Relaxed structures from a DFT study of CH3N(CH2)CHCH(O)N(CH3)CH3 adsorbed on Co(0001)

They can include metastable forms and reference structures, such as a clean host or a free molecule. Learned potentials proposed many of the starting structures, and made any amorphous part.

A slab (C6Co64H13N2O, net moment 103.1 μB), relaxed in rev-vdW-DF2 with the first 32 atoms held:
86
Lattice="9.913 0 0 -4.9565 8.5849 0 0 0 22.5" pbc="T T F"
Co 0 1.431 6
Co 2.478 1.431 6
Co 4.957 1.431 6
Co 7.435 1.431 6
Co -1.239 3.577 6
Co 1.239 3.577 6
Co 3.717 3.577 6
Co 6.196 3.577 6
Co -2.478 5.723 6
Co 0 5.723 6
Co 2.478 5.723 6
Co 4.957 5.723 6
Co -3.717 7.87 6
Co -1.239 7.87 6
Co 1.239 7.87 6
Co 3.717 7.87 6
Co 1.239 0.715 8.001
Co 3.717 0.715 8.001
Co 6.196 0.715 8.001
Co 8.674 0.715 8.001
Co 0 2.862 8.001
Co 2.478 2.862 8.001
Co 4.957 2.862 8.001
Co 7.435 2.862 8.001
Co -1.239 5.008 8.001
Co 1.239 5.008 8.001
Co 3.717 5.008 8.001
Co 6.196 5.008 8.001
Co -2.478 7.154 8.001
Co 0 7.154 8.001
Co 2.478 7.154 8.001
Co 4.957 7.154 8.001
Co 0.005 1.429 10.028
Co 4.968 1.429 10.016
Co 7.444 1.43 10.025
Co 2.479 1.452 10.044
Co -1.215 3.586 10.042
Co 3.704 3.566 10.047
Co 6.205 3.578 10.019
Co 2.474 5.711 10.02
Co 4.966 5.722 10.022
Co -3.703 7.859 10.045
Co -1.238 7.863 10.039
Co 1.248 7.863 10.024
Co 3.726 7.86 10.029
Co 1.246 3.568 10.097
Co -2.459 5.717 10.051
Co 0.012 5.716 10.064
Co 3.73 0.751 11.934
Co 7.413 2.859 11.949
Co 3.723 5.027 11.942
Co 1.244 0.684 11.953
Co 6.198 0.721 11.96
Co 8.649 0.668 11.955
Co -0.027 2.78 12.02
Co 4.981 2.86 11.951
Co -1.241 4.991 12.05
Co 1.235 5.016 12.044
Co 6.173 4.997 11.954
Co -2.459 7.147 12.025
Co 2.473 7.14 11.953
Co 4.962 7.139 11.974
Co -0.007 7.22 12.002
Co 2.519 2.878 12.12
C -1.06 6.571 13.658
O 0.065 2.501 13.903
C 0.638 4.845 13.967
N -0.809 5.169 13.976
H -0.199 7.222 13.989
H -1.966 6.937 14.179
N 2.337 3.024 14.266
H 3.217 4.962 14.397
H 1.804 0.991 14.547
C 0.889 3.425 14.493
H 1.165 5.61 14.569
H 3.56 1.353 14.678
H 4.292 3.603 14.8
C 2.548 1.709 14.918
C 3.266 3.984 14.899
H -2.693 4.938 14.869
H -1.601 3.531 15.043
C -1.656 4.625 15.057
H 0.744 3.389 15.606
H 2.442 1.805 16.017
H 3.025 4.106 15.974
H -1.318 5.019 16.033

A slab (C6Co64H13N2O, net moment 103.2 μB), relaxed in rev-vdW-DF2 with the first 32 atoms held:
86
Lattice="9.913 0 0 -4.9565 8.5849 0 0 0 22.5" pbc="T T F"
Co 0 1.431 6
Co 2.478 1.431 6
Co 4.957 1.431 6
Co 7.435 1.431 6
Co -1.239 3.577 6
Co 1.239 3.577 6
Co 3.717 3.577 6
Co 6.196 3.577 6
Co -2.478 5.723 6
Co 0 5.723 6
Co 2.478 5.723 6
Co 4.957 5.723 6
Co -3.717 7.87 6
Co -1.239 7.87 6
Co 1.239 7.87 6
Co 3.717 7.87 6
Co 1.239 0.715 8.001
Co 3.717 0.715 8.001
Co 6.196 0.715 8.001
Co 8.674 0.715 8.001
Co 0 2.862 8.001
Co 2.478 2.862 8.001
Co 4.957 2.862 8.001
Co 7.435 2.862 8.001
Co -1.239 5.008 8.001
Co 1.239 5.008 8.001
Co 3.717 5.008 8.001
Co 6.196 5.008 8.001
Co -2.478 7.154 8.001
Co 0 7.154 8.001
Co 2.478 7.154 8.001
Co 4.957 7.154 8.001
Co 0.005 1.431 10.026
Co 7.439 1.432 10.023
Co -1.24 3.577 10.025
Co 1.246 3.567 10.025
Co 6.186 3.579 10.041
Co -2.47 5.726 10.019
Co 0.003 5.723 10.021
Co 2.497 5.716 10.035
Co 4.954 5.714 10.047
Co -3.724 7.862 10.037
Co -1.23 7.892 10.041
Co 1.245 7.867 10.025
Co 3.729 7.865 10.042
Co 2.504 1.427 10.067
Co 4.943 1.436 10.064
Co 3.709 3.567 10.074
Co 1.223 5.022 11.943
Co -2.445 7.163 11.932
Co 1.216 0.692 11.951
Co 6.229 0.717 11.952
Co 8.675 0.699 11.968
Co -0.048 2.862 11.955
Co 2.396 2.851 12.022
Co 4.973 2.879 12.042
Co 7.432 2.858 11.959
Co -1.23 5.011 11.96
Co 6.252 5.026 11.994
Co 0.017 7.14 11.957
Co 4.961 7.133 12.028
Co 2.466 7.164 11.961
Co 3.756 0.704 12.113
Co 3.697 4.999 12.055
C 5.208 5.645 13.664
O 2.215 2.674 13.907
C 4.541 3.319 13.964
N 4.106 4.739 13.976
H 6.192 5.243 14.03
H 5.054 6.632 14.145
N 3.783 0.943 14.259
H 5.902 1.125 14.401
H 1.747 0.414 14.529
C 3.426 2.403 14.489
H 5.464 3.235 14.569
H -2.034 7.646 14.676
H 0.286 8.104 14.79
C 2.735 0.119 14.908
C 5.072 0.599 14.896
H 2.987 6.263 14.885
H 2.295 4.621 15.053
C 3.223 5.205 15.065
H 3.329 2.51 15.603
H 2.757 0.266 16.006
H 5.054 0.861 15.973
H 3.737 5.097 16.038

A slab (C6Co64H13N2O, net moment 103.4 μB), relaxed in rev-vdW-DF2 with the first 32 atoms held:
86
Lattice="9.913 0 0 -4.9565 8.5849 0 0 0 22.5" pbc="T T F"
Co 0 1.431 6
Co 2.478 1.431 6
Co 4.957 1.431 6
Co 7.435 1.431 6
Co -1.239 3.577 6
Co 1.239 3.577 6
Co 3.717 3.577 6
Co 6.196 3.577 6
Co -2.478 5.723 6
Co 0 5.723 6
Co 2.478 5.723 6
Co 4.957 5.723 6
Co -3.717 7.87 6
Co -1.239 7.87 6
Co 1.239 7.87 6
Co 3.717 7.87 6
Co 1.239 0.715 8.001
Co 3.717 0.715 8.001
Co 6.196 0.715 8.001
Co 8.674 0.715 8.001
Co 0 2.862 8.001
Co 2.478 2.862 8.001
Co 4.957 2.862 8.001
Co 7.435 2.862 8.001
Co -1.239 5.008 8.001
Co 1.239 5.008 8.001
Co 3.717 5.008 8.001
Co 6.196 5.008 8.001
Co -2.478 7.154 8.001
Co 0 7.154 8.001
Co 2.478 7.154 8.001
Co 4.957 7.154 8.001
Co 0.015 1.438 9.991
Co 2.493 1.436 10.019
Co -1.242 3.565 10.029
Co 1.261 3.587 10.026
Co 3.743 3.573 10.043
Co -2.473 5.721 10.03
Co 0.006 5.718 10.022
Co 2.491 5.726 10.02
Co -1.239 7.873 10.02
Co 1.25 7.868 10.042
Co 4.974 1.427 10.072
Co 7.419 1.423 10.06
Co 6.208 3.573 10.059
Co 4.961 5.748 10.062
Co -3.736 7.856 10.052
Co 3.727 7.867 10.063
Co 1.264 0.732 11.931
Co 8.74 0.819 11.931
Co 0.058 2.884 11.941
Co -0.066 7.131 11.948
Co 3.681 0.692 11.967
Co 4.981 2.83 12.041
Co 2.499 2.863 11.974
Co 7.476 2.893 12.038
Co -1.241 5.01 11.961
Co 1.24 5.009 11.957
Co 3.722 4.995 11.954
Co 6.193 5.039 11.965
Co -2.495 7.148 11.968
Co 2.443 7.149 11.985
Co 6.135 0.672 12.139
Co 4.918 7.202 12.159
O 2.094 7.92 13.716
C 8.457 1.301 13.847
C 6.004 1.924 13.786
N 7.407 2.336 13.976
H 5.361 2.805 14.04
H -0.569 1.724 14.336
N 4.382 7.581 14.305
C 3.167 8.494 14.394
H 0.979 0.451 14.493
H 5.685 1.105 14.455
H 3.136 5.874 14.511
H 4.87 5.606 14.858
H -1.263 3.706 14.991
H 6.921 4.133 14.955
C 4.032 6.306 14.976
H -3.568 7.404 15.04
C -4.37 8.155 15.02
C 7.63 3.302 15.067
H 2.903 8.545 15.484
H 7.486 2.815 16.049
H 3.839 6.476 16.054
H -4.642 8.425 16.06
